Relaxed crystal structures

CdIn2Se4 (I-42m), relaxed in r2SCAN:
{"group": "I-42m", "cell": {"a": 5.828, "c": 12.013}, "sites": [["Cd", "2a", 0, 0, 0], ["In", "4d", 0, 0.5, 0.25], ["Se", "8i", 0.2259, 0.2259, 0.3825]]}

Pb3CdSe4 (R-3m), relaxed in r2SCAN:
{"group": "R-3m", "cell": {"a": 4.28, "c": 41.941}, "sites": [["Pb", "3a", 0, 0, 0], ["Pb", "6c", 0, 0, 0.2466], ["Cd", "3b", 0, 0, 0.5], ["Se", "6c", 0, 0, 0.1307], ["Se", "6c", 0, 0, 0.3768]]}

Cu2CdSnSe4 (Pmn21), relaxed in r2SCAN:
{"group": "Pmn2_1", "cell": {"a": 8.24, "b": 7.064, "c": 6.752}, "sites": [["Cu", "4b", 0.2502, 0.168, 0], ["Cd", "2a", 0, 0.6626, 0.0001], ["Sn", "2a", 0, 0.3294, 0.5014], ["Se", "2a", 0, 0.3037, 0.1188], ["Se", "2a", 0, 0.6811, 0.6054], ["Se", "4b", 0.2453, 0.1476, 0.6423]]}
